Relaxed structures from a DFT study of Ni at the Σ7 (321)[-111] symmetric tilt grain boundary in bcc W

They can include metastable forms and reference structures, such as a clean host or a free molecule. Learned potentials proposed many of the starting structures, and made any amorphous part.

A periodic cell (1 Ni and 127 W atoms), relaxed in r2SCAN:
128
Lattice="12.676 0 0 0 12.676 0 0 0 12.676" pbc="T T T"
W 3.13 0.001 -0.001
W 6.338 0 0
W 9.545 0 0
W 0 3.133 0
W 3.165 3.165 0
W 6.338 3.168 0
W 9.511 3.165 -0.001
W 0 6.338 0
W 3.167 6.339 0
W 6.338 6.338 0
W 9.508 6.338 0
W -0.001 9.543 0
W 3.164 9.512 0
W 6.338 9.509 0
W 9.511 9.511 0
W 1.579 1.58 1.581
W 4.752 1.583 1.583
W 7.922 1.584 1.583
W 11.095 1.58 1.579
W 1.583 4.753 1.583
W 4.752 4.753 1.583
W 7.923 4.753 1.583
W 11.092 4.753 1.582
W 1.583 7.924 1.583
W 4.752 7.924 1.582
W 7.923 7.924 1.582
W 11.092 7.923 1.583
W 1.578 11.097 1.579
W 4.752 11.094 1.583
W 7.922 11.093 1.583
W 11.095 11.095 1.578
W 12.674 0 3.129
W 3.164 0 3.164
W 6.337 0 3.167
W 9.511 0 3.163
W 0 3.165 3.164
W 3.168 3.169 3.169
W 6.337 3.168 3.168
W 9.507 3.169 3.168
W 0 6.338 3.167
W 3.167 6.338 3.168
W 6.337 6.338 3.168
W 9.508 6.338 3.168
W 0 9.512 3.164
W 3.168 9.508 3.169
W 6.338 9.508 3.168
W 9.507 9.508 3.168
W 1.583 1.584 4.753
W 4.752 1.583 4.752
W 7.923 1.583 4.752
W 11.092 1.583 4.752
W 1.583 4.753 4.752
W 4.752 4.752 4.752
W 7.924 4.752 4.752
W 11.093 4.753 4.752
W 1.582 7.924 4.752
W 4.751 7.924 4.752
W 7.923 7.924 4.752
W 11.093 7.924 4.752
W 1.583 11.093 4.752
W 4.752 11.094 4.752
W 7.923 11.093 4.751
W 11.092 11.093 4.752
W 0 0 6.338
W 3.167 0 6.338
W 6.338 0 6.338
W 9.508 0 6.337
W 0 3.168 6.338
W 3.168 3.168 6.338
W 6.338 3.169 6.337
W 9.507 3.169 6.337
W 0 6.338 6.338
W 3.169 6.338 6.338
W 6.338 6.338 6.338
W 9.507 6.338 6.338
W 0 9.509 6.337
W 3.168 9.508 6.338
W 6.338 9.508 6.338
W 9.508 9.508 6.337
W 1.583 1.584 7.923
W 4.752 1.583 7.924
W 7.924 1.583 7.923
W 11.092 1.584 7.923
W 1.583 4.753 7.923
W 4.752 4.753 7.923
W 7.924 4.752 7.923
W 11.093 4.753 7.923
W 1.583 7.924 7.923
W 4.751 7.925 7.923
W 7.923 7.924 7.924
W 11.093 7.924 7.923
W 1.583 11.093 7.923
W 4.752 11.093 7.923
W 7.924 11.094 7.923
W 11.092 11.093 7.922
W 0.001 0.001 9.546
W 3.164 0.001 9.512
W 6.338 0 9.508
W 9.511 0 9.511
W 0 3.165 9.511
W 3.168 3.169 9.507
W 6.338 3.168 9.507
W 9.507 3.169 9.506
W 0 6.339 9.508
W 3.168 6.339 9.507
W 6.338 6.338 9.507
W 9.508 6.339 9.508
W 0 9.512 9.511
W 3.168 9.508 9.507
W 6.338 9.508 9.507
W 9.507 9.508 9.507
W 1.581 1.582 11.096
W 4.753 1.584 11.092
W 7.923 1.583 11.092
W 11.096 1.579 11.096
W 1.583 4.753 11.092
W 4.752 4.753 11.093
W 7.923 4.753 11.093
W 11.092 4.753 11.092
W 1.583 7.923 11.093
W 4.752 7.924 11.092
W 7.924 7.924 11.092
W 11.093 7.923 11.092
W 1.58 11.096 11.097
W 4.753 11.093 11.092
W 7.923 11.093 11.092
W 11.097 11.097 11.096
Ni 0.002 0.005 12.674

A periodic cell (1 Ni and 128 W atoms), relaxed in r2SCAN:
129
Lattice="12.676 0 0 0 12.676 0 0 0 12.676" pbc="T T T"
W 12.666 0.005 0.002
W 6.174 2.813 0.002
W 3.154 3.168 0.002
W 9.477 3.173 0.002
W 12.664 3.177 0.002
Ni 7.133 4.746 0.003
W 3.156 6.346 0.002
W 9.477 6.342 0.002
W 12.665 6.338 0.002
W 6.183 6.689 0.001
W 3.145 9.526 0.002
W 9.503 9.516 0.002
W 12.667 9.509 0.002
W 6.333 9.575 0.002
W 6.333 12.613 0.002
W 3.145 12.664 0.002
W 9.502 12.674 0.003
W 4.7 1.524 1.632
W 1.575 1.588 1.588
W 7.926 1.558 1.61
W 11.091 1.589 1.582
W 1.6 4.758 1.583
W 4.787 4.756 1.585
W 11.108 4.758 1.592
W 1.576 7.926 1.588
W 11.092 7.927 1.582
W 4.704 7.989 1.628
W 7.926 7.958 1.61
W 1.566 11.095 1.59
W 4.732 11.095 1.6
W 7.924 11.095 1.594
W 11.086 11.096 1.586
W 8.085 4.763 1.941
W 9.513 0 3.177
W 12.674 0.003 3.17
W 6.335 3.148 3.201
W 9.56 3.131 3.234
W 0.01 3.172 3.171
W 3.171 3.178 3.172
W 0.01 6.342 3.171
W 3.173 6.336 3.171
W 6.336 6.367 3.201
W 9.561 6.386 3.236
W 3.152 9.518 3.186
W 6.336 9.528 3.185
W 9.514 9.516 3.177
W 12.674 9.512 3.169
W 3.151 12.671 3.186
W 6.335 12.663 3.185
W 1.588 1.59 4.757
W 4.749 1.583 4.762
W 7.927 1.576 4.771
W 11.111 1.575 4.764
W 1.598 4.758 4.754
W 4.762 4.757 4.76
W 7.93 4.758 4.822
W 11.118 4.758 4.771
W 1.589 7.925 4.757
W 4.749 7.932 4.761
W 7.927 7.94 4.772
W 11.112 7.941 4.764
W 1.58 11.095 4.758
W 4.749 11.095 4.764
W 7.928 11.096 4.761
W 11.098 11.096 4.755
W 0.006 0.002 6.34
W 3.164 0.004 6.34
W 0.02 3.171 6.34
W 3.176 3.173 6.34
W 6.338 3.164 6.341
W 9.53 3.16 6.34
W 0.02 6.345 6.34
W 3.176 6.341 6.34
W 6.338 6.351 6.34
W 9.53 6.356 6.34
W 0.007 9.513 6.34
W 3.164 9.51 6.34
W 6.335 9.517 6.34
W 9.514 9.52 6.34
W 6.334 12.675 6.34
W 9.513 12.672 6.34
W 1.589 1.591 7.922
W 4.749 1.583 7.918
W 7.927 1.575 7.908
W 11.111 1.574 7.916
W 1.597 4.758 7.926
W 4.761 4.758 7.919
W 7.93 4.758 7.857
W 11.117 4.758 7.909
W 1.589 7.925 7.923
W 4.749 7.932 7.919
W 7.927 7.94 7.908
W 11.112 7.942 7.916
W 1.58 11.095 7.921
W 4.75 11.095 7.916
W 7.929 11.095 7.919
W 11.099 11.095 7.924
W 9.56 3.13 9.446
W 9.562 6.387 9.445
W 9.513 -0.001 9.503
W 12.674 0.003 9.51
W 6.336 3.148 9.48
W 0.01 3.173 9.508
W 3.171 3.178 9.508
W 0.011 6.343 9.509
W 3.173 6.336 9.508
W 6.336 6.367 9.478
W 3.152 9.518 9.494
W 6.336 9.527 9.495
W 9.514 9.517 9.503
W 12.674 9.512 9.511
W 3.151 12.671 9.494
W 6.335 12.663 9.495
W 8.084 4.763 10.739
W 4.7 1.523 11.048
W 1.576 1.589 11.092
W 7.926 1.559 11.068
W 11.092 1.589 11.099
W 1.598 4.758 11.098
W 4.787 4.757 11.092
W 11.107 4.758 11.088
W 1.576 7.926 11.092
W 11.092 7.927 11.098
W 4.703 7.989 11.051
W 7.926 7.957 11.068
W 1.567 11.095 11.091
W 4.733 11.095 11.08
W 7.925 11.096 11.085
W 11.087 11.096 11.092

A periodic cell (1 Ni and 150 W atoms), relaxed in r2SCAN with the first 20 atoms held:
151
Lattice="7.3185 6.8458 0 -6.4037 6.8458 0 0 0 25.9923" pbc="T T T"
W 0.449 1.199 0.609
W -3.21 8.045 0.609
W -0.466 8.045 0.609
W 2.279 8.045 0.609
W 5.023 8.045 0.609
W -3.27 3.723 1.105
W -0.526 3.723 1.105
W 2.218 3.723 1.105
W -1.441 10.569 1.105
W 1.303 10.569 1.105
W -4.956 8.118 24.26
W -2.211 8.118 24.26
W 0.534 8.118 24.26
W 3.278 8.118 24.26
W 6.022 8.118 24.26
W -4.142 5.716 25.335
W -1.397 5.716 25.335
W 1.347 5.716 25.335
W 4.092 5.716 25.335
W 0.432 12.562 25.335
W -4.144 6.089 2.143
W -1.399 6.091 2.145
W 1.346 6.09 2.142
W 4.091 6.09 2.142
W 0.432 12.936 2.143
W -1.387 1.738 3.005
W 1.359 1.738 3.006
W -2.3 8.585 3.005
W 0.445 8.585 3.006
W 3.187 8.584 3.006
W -2.312 4.152 3.761
W 0.434 4.152 3.761
W 3.179 4.152 3.763
W -0.481 10.998 3.766
W 2.262 10.998 3.765
W -5.968 6.601 4.656
W -3.223 6.602 4.657
W -0.479 6.603 4.654
W 2.266 6.603 4.654
W 5.011 6.601 4.656
W -0.471 2.212 5.494
W 2.277 2.212 5.492
W -1.383 9.061 5.498
W 1.356 9.062 5.501
W 4.101 9.06 5.498
W -4.129 4.648 6.315
W -1.383 4.647 6.308
W 1.367 4.648 6.306
W 4.11 4.647 6.314
W 0.449 11.492 6.321
W -5.031 7.102 7.176
W -2.288 7.105 7.175
W 0.457 7.113 7.17
W 3.201 7.107 7.171
W 5.946 7.1 7.173
W -2.29 2.697 8.023
W 0.478 2.693 8.019
W -3.179 9.543 8.029
W -0.453 9.553 8.058
W 2.288 9.553 8.052
W -3.202 5.131 8.828
W -0.454 5.136 8.797
W 2.299 5.136 8.809
W 5.038 5.13 8.835
W 1.377 11.972 8.842
W -0.426 0.761 9.71
W -4.08 7.593 9.714
W -1.354 7.615 9.716
W 1.398 7.641 9.7
W 4.135 7.61 9.707
W -1.35 3.143 10.525
W 1.504 3.15 10.556
W -2.22 10.007 10.687
W 0.509 10.018 10.7
W 3.249 10.005 10.68
W 3.17 5.616 11.229
W 0.456 5.681 11.179
W -5.057 5.595 11.26
W -2.298 5.567 11.258
W 5.906 5.615 11.256
W 0.547 1.153 12.327
W -3.125 7.979 12.33
W -0.384 7.999 12.346
W 2.37 8.008 12.336
W 5.115 8.026 12.335
Ni -0.002 3.7 12.432
W -4.1 5.637 13.622
W 1.378 5.641 13.609
W -1.37 5.657 13.646
W 4.109 5.65 13.595
W 0.462 12.488 13.609
W 2.275 3.113 14.131
W -1.367 9.967 14.12
W 1.391 9.964 14.131
W 4.106 9.949 14.182
W -0.537 3.072 14.513
W 0.448 0.719 15.202
W -3.212 7.6 15.169
W -0.466 7.599 15.164
W 2.277 7.589 15.164
W 5.011 7.569 15.187
W 3.19 5.093 16.021
W -0.468 11.941 16.024
W 2.284 11.947 16.034
W -2.307 5.115 16.07
W 0.456 5.108 16.059
W 1.389 2.676 16.846
W -2.287 9.534 16.793
W 0.456 9.538 16.791
W 3.189 9.528 16.81
W -1.396 2.669 16.897
W -4.108 7.086 17.701
W -1.362 7.091 17.694
W 1.382 7.087 17.692
W 4.118 7.073 17.699
W 6.868 7.069 17.711
W 2.299 4.631 18.541
W -1.365 11.473 18.535
W 1.379 11.472 18.54
W -3.2 4.633 18.555
W -0.449 4.635 18.561
W 0.471 2.198 19.372
W -3.182 9.046 19.362
W -0.447 9.048 19.35
W 2.293 9.045 19.358
W 5.035 9.04 19.378
W -5.021 6.588 20.219
W -2.276 6.591 20.217
W 0.469 6.591 20.216
W 3.211 6.586 20.217
W 5.955 6.584 20.22
W 1.384 4.149 21.097
W 4.127 4.149 21.093
W -1.363 4.151 21.103
W 0.466 10.995 21.093
W 3.209 10.996 21.099
W -0.43 1.725 21.867
W -4.088 8.571 21.863
W -1.343 8.572 21.863
W 1.398 8.571 21.861
W 4.141 8.57 21.866
W -3.197 6.092 22.746
W -0.452 6.092 22.746
W 2.292 6.09 22.746
W 5.036 6.09 22.745
W 1.377 12.936 22.746
W -2.302 3.7 23.719
W 0.443 3.699 23.721
W 3.187 3.699 23.718
W -0.473 10.545 23.717
W 2.271 10.545 23.72

A periodic cell (1 Ni and 149 W atoms), relaxed in r2SCAN with the first 20 atoms held:
150
Lattice="7.3185 6.8458 0 -6.4037 6.8458 0 0 0 25.9923" pbc="T T T"
W 0.449 1.199 0.609
W -3.21 8.045 0.609
W -0.466 8.045 0.609
W 2.279 8.045 0.609
W 5.023 8.045 0.609
W -3.27 3.723 1.105
W -0.526 3.723 1.105
W 2.218 3.723 1.105
W -1.441 10.569 1.105
W 1.303 10.569 1.105
W -4.956 8.118 24.26
W -2.211 8.118 24.26
W 0.534 8.118 24.26
W 3.278 8.118 24.26
W 6.022 8.118 24.26
W -4.142 5.716 25.335
W -1.397 5.716 25.335
W 1.347 5.716 25.335
W 4.092 5.716 25.335
W 0.432 12.562 25.335
W -4.156 6.083 2.16
W -1.412 6.083 2.158
W 1.333 6.083 2.161
W 4.078 6.083 2.159
W 0.417 12.93 2.159
W -1.402 1.727 3.025
W 1.343 1.727 3.025
W -2.316 8.572 3.025
W 0.428 8.572 3.025
W 3.172 8.571 3.026
W -2.33 4.136 3.788
W 0.415 4.137 3.787
W 3.16 4.137 3.791
W -0.5 10.982 3.786
W 2.244 10.982 3.787
W -5.995 6.582 4.684
W -3.25 6.582 4.683
W -0.503 6.581 4.686
W 2.241 6.582 4.686
W 4.984 6.583 4.687
W -0.503 2.189 5.533
W 2.243 2.189 5.531
W -1.415 9.034 5.532
W 1.33 9.034 5.533
W 4.072 9.034 5.535
W -4.164 4.618 6.353
W -1.416 4.618 6.35
W 1.333 4.62 6.36
W 4.076 4.619 6.353
W 0.412 11.465 6.352
W -5.072 7.075 7.215
W -2.325 7.074 7.212
W 0.424 7.072 7.215
W 3.167 7.071 7.225
W 5.907 7.072 7.22
W -2.326 2.661 8.1
W 0.422 2.668 8.093
W -3.237 9.516 8.091
W -0.487 9.514 8.095
W 2.254 9.511 8.097
W -3.251 5.091 8.871
W -0.496 5.091 8.87
W 2.254 5.092 8.887
W 4.984 5.092 8.896
W 1.315 11.936 8.886
W -4.144 7.57 9.744
W -1.391 7.572 9.739
W -0.487 0.721 9.763
W 1.361 7.564 9.762
W 4.089 7.556 9.775
W -1.373 3.122 10.719
W 1.371 3.126 10.723
W -2.292 9.964 10.699
W 0.455 9.963 10.734
W 3.205 9.966 10.735
W 5.824 5.536 11.331
W -5.123 5.554 11.289
W -2.364 5.551 11.271
W 0.379 5.559 11.276
W 3.133 5.542 11.381
W 0.486 1.134 12.34
W -3.184 7.964 12.318
W -0.431 7.965 12.347
W 2.339 7.958 12.369
W 5.086 7.962 12.394
W 1.408 5.644 13.609
W -4.092 5.675 13.611
W -1.371 5.671 13.612
Ni 4.14 5.718 13.648
W 0.46 12.527 13.618
W -1.269 10.048 13.954
W -0.369 3.162 14.098
W 2.392 3.193 14.065
W 1.448 10.002 14.078
W 4.194 9.989 14.096
W 0.508 0.797 15.142
W -3.15 7.65 15.13
W -0.41 7.634 15.13
W 2.356 7.614 15.122
W 5.083 7.625 15.121
W 3.242 5.132 15.948
W -2.251 5.133 16.01
W 0.493 5.134 16.004
W -0.456 11.994 15.966
W 2.318 11.983 16
W -2.239 9.585 16.742
W 0.506 9.568 16.736
W -1.329 2.721 16.769
W 1.423 2.727 16.757
W 3.248 9.565 16.759
W 1.427 7.115 17.645
W 4.165 7.111 17.647
W -4.062 7.12 17.655
W -1.321 7.126 17.653
W 6.913 7.116 17.654
W -3.158 4.663 18.506
W -0.411 4.66 18.503
W 2.333 4.66 18.506
W -1.328 11.506 18.491
W 1.409 11.508 18.491
W 0.502 2.228 19.324
W -3.155 9.076 19.318
W -0.412 9.075 19.316
W 2.329 9.074 19.32
W 5.074 9.07 19.32
W -4.992 6.613 20.184
W -2.248 6.613 20.183
W 0.495 6.614 20.184
W 3.242 6.613 20.179
W 5.985 6.612 20.184
W -1.339 4.169 21.066
W 1.407 4.169 21.06
W 4.152 4.169 21.063
W 0.49 11.016 21.064
W 3.232 11.014 21.061
W -0.414 1.742 21.843
W -4.073 8.587 21.843
W -1.329 8.589 21.843
W 1.415 8.587 21.843
W 4.16 8.587 21.844
W -3.182 6.104 22.726
W -0.437 6.104 22.722
W 2.308 6.104 22.725
W 5.05 6.105 22.723
W 1.392 12.949 22.725
W -2.294 3.707 23.695
W 0.451 3.706 23.697
W 3.195 3.708 23.694
W -0.465 10.552 23.698
W 2.279 10.552 23.697

A periodic cell (1 Ni and 149 W atoms), relaxed in r2SCAN with the first 20 atoms held:
150
Lattice="7.3185 6.8458 0 -6.4037 6.8458 0 0 0 25.9923" pbc="T T T"
W 0.449 1.199 0.609
W -3.21 8.045 0.609
W -0.466 8.045 0.609
W 2.279 8.045 0.609
W 5.023 8.045 0.609
W -3.27 3.723 1.105
W -0.526 3.723 1.105
W 2.218 3.723 1.105
W -1.441 10.569 1.105
W 1.303 10.569 1.105
W -4.956 8.118 24.26
W -2.211 8.118 24.26
W 0.534 8.118 24.26
W 3.278 8.118 24.26
W 6.022 8.118 24.26
W -4.142 5.716 25.335
W -1.397 5.716 25.335
W 1.347 5.716 25.335
W 4.092 5.716 25.335
W 0.432 12.562 25.335
W -4.159 6.093 2.159
W -1.416 6.093 2.161
W 1.33 6.094 2.159
W 4.073 6.093 2.16
W 0.414 12.938 2.16
W -1.406 1.743 3.025
W 1.339 1.742 3.025
W -2.321 8.59 3.025
W 0.424 8.59 3.026
W 3.169 8.59 3.024
W -2.335 4.157 3.785
W 0.41 4.155 3.788
W 3.156 4.157 3.788
W -0.503 11.003 3.787
W 2.238 11.002 3.789
W -5.999 6.607 4.684
W -3.255 6.607 4.685
W -0.51 6.609 4.685
W 2.235 6.607 4.686
W 4.978 6.607 4.686
W -0.507 2.22 5.531
W 2.238 2.221 5.536
W -1.423 9.067 5.536
W 1.322 9.066 5.534
W 4.065 9.062 5.534
W -4.171 4.657 6.349
W -1.423 4.653 6.347
W 1.325 4.655 6.346
W 4.068 4.651 6.352
W 0.398 11.501 6.362
W -5.076 7.115 7.216
W -2.333 7.122 7.215
W 0.411 7.117 7.214
W 3.157 7.109 7.221
W 5.902 7.109 7.215
W -2.33 2.71 8.089
W 0.415 2.711 8.096
W -3.244 9.569 8.111
W -0.497 9.557 8.112
W 2.246 9.553 8.097
W -3.254 5.134 8.859
W -0.508 5.138 8.854
W 2.225 5.123 8.873
W 4.939 5.142 8.905
W 1.306 11.985 8.88
W -0.476 0.789 9.752
W -4.142 7.643 9.753
W -1.408 7.632 9.752
W 1.371 7.599 9.755
W 4.101 7.613 9.763
W -1.365 3.171 10.731
W 0.454 10.015 10.737
W 3.197 10.003 10.725
W 1.399 3.212 10.768
W -2.284 10.064 10.835
W 0.362 5.611 11.235
Ni 3.032 5.674 11.176
W -5.102 5.599 11.263
W -2.38 5.599 11.251
W 5.817 5.599 11.286
W 0.477 1.126 12.346
W -0.415 7.963 12.334
W 2.318 7.96 12.326
W 5.043 7.974 12.335
W -3.175 7.981 12.357
W 4.145 5.546 13.476
W 1.443 5.603 13.515
W -4.093 5.623 13.598
W -1.332 5.617 13.576
W 0.494 12.467 13.592
W -0.38 3.099 14.096
W 2.358 3.092 14.097
W 1.461 9.949 14.093
W -1.3 9.956 14.075
W 4.199 9.956 14.103
W 0.508 0.73 15.142
W -3.141 7.574 15.147
W -0.392 7.571 15.125
W 2.347 7.568 15.111
W 5.076 7.556 15.112
W 3.257 5.089 15.942
W -2.239 5.089 15.998
W 0.509 5.089 15.974
W -0.42 11.933 15.987
W 2.331 11.935 16.007
W -1.319 2.674 16.759
W 1.428 2.68 16.766
W -2.23 9.524 16.756
W 0.512 9.519 16.756
W 3.258 9.517 16.758
W 1.436 7.07 17.642
W 4.174 7.071 17.644
W -4.057 7.078 17.661
W -1.308 7.075 17.654
W 6.917 7.077 17.654
W -3.147 4.622 18.503
W -0.401 4.625 18.496
W 2.342 4.624 18.495
W -1.323 11.47 18.494
W 1.424 11.468 18.501
W 0.507 2.195 19.322
W -3.15 9.042 19.322
W -0.405 9.039 19.319
W 2.338 9.038 19.319
W 5.082 9.039 19.319
W -4.987 6.585 20.185
W -2.241 6.585 20.184
W 0.503 6.584 20.182
W 3.246 6.585 20.18
W 5.989 6.584 20.184
W -1.333 4.146 21.064
W 1.412 4.147 21.061
W 4.156 4.147 21.064
W 0.495 10.992 21.064
W 3.24 10.992 21.064
W -0.411 1.723 21.843
W -4.07 8.569 21.843
W -1.325 8.568 21.843
W 1.419 8.568 21.843
W 4.163 8.567 21.842
W -3.18 6.091 22.726
W -0.435 6.092 22.725
W 2.309 6.091 22.725
W 5.053 6.092 22.726
W 1.394 12.937 22.727
W -2.292 3.701 23.699
W 0.452 3.7 23.7
W 3.197 3.7 23.697
W -0.462 10.546 23.701
W 2.282 10.546 23.7

A periodic cell (1 Ni and 149 W atoms), relaxed in r2SCAN with the first 20 atoms held:
150
Lattice="7.3185 6.8458 0 -6.4037 6.8458 0 0 0 25.9923" pbc="T T T"
W 0.449 1.199 0.609
W -3.21 8.045 0.609
W -0.466 8.045 0.609
W 2.279 8.045 0.609
W 5.023 8.045 0.609
W -3.27 3.723 1.105
W -0.526 3.723 1.105
W 2.218 3.723 1.105
W -1.441 10.569 1.105
W 1.303 10.569 1.105
W -4.956 8.118 24.26
W -2.211 8.118 24.26
W 0.534 8.118 24.26
W 3.278 8.118 24.26
W 6.022 8.118 24.26
W -4.142 5.716 25.335
W -1.397 5.716 25.335
W 1.347 5.716 25.335
W 4.092 5.716 25.335
W 0.432 12.562 25.335
W -4.156 6.086 2.157
W -1.412 6.087 2.157
W 1.332 6.087 2.157
W 4.077 6.087 2.157
W 0.418 12.932 2.156
W -1.402 1.732 3.022
W 1.343 1.732 3.022
W -2.318 8.578 3.023
W 0.427 8.579 3.022
W 3.171 8.578 3.022
W -2.33 4.144 3.784
W 0.414 4.144 3.783
W 3.159 4.144 3.784
W -0.501 10.99 3.784
W 2.244 10.99 3.785
W -5.993 6.592 4.68
W -3.249 6.592 4.682
W -0.505 6.592 4.681
W 2.239 6.592 4.681
W 4.984 6.591 4.68
W -0.501 2.201 5.527
W 2.243 2.201 5.529
W -1.417 9.047 5.528
W 1.327 9.047 5.527
W 4.072 9.047 5.527
W -4.16 4.633 6.347
W -1.416 4.633 6.347
W 1.329 4.633 6.345
W 4.072 4.632 6.347
W 0.414 11.478 6.348
W -5.068 7.089 7.21
W -2.326 7.09 7.214
W 0.416 7.091 7.212
W 3.162 7.09 7.207
W 5.909 7.089 7.207
W -2.321 2.685 8.085
W 0.424 2.684 8.088
W -3.237 9.53 8.094
W -0.495 9.529 8.092
W 2.253 9.532 8.087
W -3.242 5.112 8.874
W -0.501 5.109 8.865
W 2.24 5.109 8.869
W 4.985 5.108 8.863
W 1.331 11.955 8.866
W -0.48 0.74 9.74
W 1.349 7.591 9.746
W 4.093 7.59 9.742
W -4.141 7.593 9.757
W -1.403 7.592 9.765
W -1.368 3.139 10.708
W 1.377 3.132 10.728
W -2.286 9.974 10.744
W 0.463 9.992 10.715
W 3.208 9.986 10.716
W -5.099 5.577 11.292
W -2.366 5.565 11.289
W 0.367 5.573 11.281
W 3.118 5.566 11.275
W 5.869 5.575 11.266
W 0.48 1.133 12.343
W 2.316 7.979 12.34
W 5.047 7.971 12.342
W -3.181 7.984 12.438
W -0.419 7.983 12.354
W 4.133 5.642 13.609
W -4.115 5.677 13.645
W -1.388 5.709 13.645
W 1.371 5.654 13.622
W 0.463 12.478 13.613
W -0.385 3.148 14.092
W 2.344 3.146 14.057
W -1.349 9.945 14.141
W 1.438 9.981 14.104
W 4.183 9.998 14.094
W 0.518 0.754 15.126
W 2.336 7.614 15.15
W 5.078 7.616 15.14
Ni -3.076 7.61 15.173
W -0.407 7.622 15.164
W -2.272 5.121 16.015
W 0.483 5.125 16.017
W 3.233 5.113 16.014
W -0.427 11.964 16.017
W 2.322 11.975 16.024
W 1.449 2.672 16.726
W -2.244 9.546 16.749
W -1.317 2.7 16.765
W 3.247 9.548 16.774
W 0.507 9.551 16.777
W -1.349 7.109 17.639
W -4.067 7.104 17.658
W 1.422 7.101 17.669
W 4.171 7.101 17.666
W 6.916 7.107 17.656
W -3.156 4.646 18.512
W -0.407 4.637 18.501
W 2.332 4.643 18.509
W -1.327 11.495 18.515
W 1.415 11.489 18.515
W 0.504 2.215 19.327
W -3.159 9.058 19.319
W -0.415 9.058 19.329
W 2.333 9.057 19.333
W 5.078 9.061 19.327
W -4.993 6.603 20.188
W -2.247 6.599 20.188
W 0.488 6.602 20.182
W 3.24 6.601 20.192
W 5.986 6.601 20.189
W -1.339 4.159 21.07
W 1.405 4.159 21.069
W 4.148 4.159 21.068
W 0.49 11.005 21.072
W 3.235 11.006 21.068
W -0.414 1.733 21.845
W -4.073 8.578 21.844
W -1.33 8.579 21.846
W 1.416 8.579 21.848
W 4.161 8.578 21.847
W -3.183 6.1 22.728
W -0.438 6.099 22.729
W 2.305 6.099 22.727
W 5.05 6.098 22.73
W 1.391 12.944 22.729
W -2.295 3.704 23.7
W 0.451 3.703 23.7
W 3.194 3.703 23.701
W -0.466 10.55 23.7
W 2.28 10.549 23.703

A periodic cell (1 Ni and 149 W atoms), relaxed in r2SCAN with the first 20 atoms held:
150
Lattice="7.3185 6.8458 0 -6.4037 6.8458 0 0 0 25.9923" pbc="T T T"
W 0.449 1.199 0.609
W -3.21 8.045 0.609
W -0.466 8.045 0.609
W 2.279 8.045 0.609
W 5.023 8.045 0.609
W -3.27 3.723 1.105
W -0.526 3.723 1.105
W 2.218 3.723 1.105
W -1.441 10.569 1.105
W 1.303 10.569 1.105
W -4.956 8.118 24.26
W -2.211 8.118 24.26
W 0.534 8.118 24.26
W 3.278 8.118 24.26
W 6.022 8.118 24.26
W -4.142 5.716 25.335
W -1.397 5.716 25.335
W 1.347 5.716 25.335
W 4.092 5.716 25.335
W 0.432 12.562 25.335
W -4.158 6.087 2.157
W -1.414 6.087 2.158
W 1.33 6.087 2.157
W 4.075 6.088 2.159
W 0.415 12.933 2.158
W -1.403 1.733 3.024
W 1.34 1.733 3.022
W -2.32 8.578 3.024
W 0.425 8.578 3.023
W 3.169 8.578 3.022
W -2.334 4.145 3.784
W 0.412 4.144 3.785
W 3.155 4.144 3.785
W -0.504 10.99 3.784
W 2.24 10.99 3.783
W -5.996 6.591 4.681
W -3.253 6.592 4.683
W -0.509 6.592 4.681
W 2.234 6.592 4.684
W 4.98 6.592 4.68
W -0.506 2.2 5.529
W 2.238 2.201 5.533
W -1.422 9.047 5.53
W 1.322 9.046 5.528
W 4.069 9.047 5.528
W -4.164 4.631 6.348
W -1.418 4.632 6.35
W 1.322 4.633 6.348
W 4.067 4.632 6.347
W 0.408 11.478 6.344
W -5.075 7.089 7.208
W -2.329 7.09 7.214
W 0.408 7.092 7.219
W 3.157 7.09 7.208
W 5.904 7.09 7.21
W -2.324 2.685 8.089
W 0.421 2.684 8.097
W -3.244 9.531 8.098
W -0.5 9.528 8.097
W 2.246 9.53 8.088
W -3.251 5.11 8.864
W -0.506 5.106 8.875
W 2.234 5.106 8.867
W 4.978 5.111 8.862
W 1.318 11.95 8.858
W -0.482 0.749 9.749
W 1.343 7.587 9.747
W 4.088 7.593 9.744
W -4.147 7.598 9.751
W -1.425 7.6 9.779
W -1.379 3.147 10.727
W -2.284 9.982 10.744
W 0.45 9.979 10.73
W 3.198 9.98 10.716
W 1.385 3.115 10.76
W -5.119 5.577 11.257
W -2.394 5.583 11.262
W 0.368 5.579 11.275
W 3.116 5.559 11.27
W 5.862 5.568 11.261
W 0.479 1.107 12.347
W 2.295 7.973 12.347
W 5.057 7.971 12.345
Ni -3.18 8.064 12.259
W -0.441 7.967 12.355
W -4.104 5.645 13.592
W -1.355 5.644 13.591
W 4.138 5.649 13.601
W 1.388 5.652 13.614
W 0.472 12.49 13.599
W 2.353 3.136 14.038
W -0.367 3.131 14.076
W -1.277 9.976 14.07
W 1.46 9.978 14.102
W 4.199 9.984 14.094
W -3.141 7.636 15.042
W 0.514 0.762 15.14
W -0.393 7.606 15.142
W 5.083 7.612 15.149
W 2.35 7.612 15.154
W -2.246 5.124 16.002
W 0.495 5.113 16.007
W 3.24 5.109 16.001
W -0.418 11.96 16.009
W 2.335 11.97 15.991
W 1.429 2.701 16.745
W -2.238 9.54 16.746
W -1.316 2.704 16.765
W 0.512 9.552 16.765
W 3.257 9.553 16.772
W -4.061 7.105 17.643
W -1.325 7.106 17.644
W 1.43 7.1 17.664
W 4.175 7.101 17.666
W 6.919 7.1 17.662
W -3.15 4.649 18.5
W -0.406 4.645 18.508
W 2.339 4.644 18.504
W -1.324 11.489 18.506
W 1.423 11.493 18.508
W 0.507 2.214 19.325
W -3.154 9.059 19.317
W -0.411 9.059 19.323
W 2.336 9.061 19.327
W 5.082 9.061 19.328
W -4.987 6.603 20.183
W -2.246 6.602 20.185
W 0.497 6.602 20.185
W 3.244 6.601 20.19
W 5.989 6.601 20.19
W -1.337 4.161 21.067
W 1.409 4.159 21.068
W 4.153 4.158 21.066
W 0.494 11.006 21.065
W 3.238 11.007 21.067
W -0.411 1.734 21.845
W -4.071 8.579 21.845
W -1.328 8.58 21.844
W 1.417 8.58 21.846
W 4.162 8.58 21.847
W -3.181 6.1 22.725
W -0.437 6.099 22.727
W 2.308 6.099 22.727
W 5.053 6.099 22.728
W 1.393 12.944 22.726
W -2.294 3.705 23.699
W 0.451 3.704 23.701
W 3.196 3.704 23.701
W -0.464 10.549 23.702
W 2.28 10.55 23.699
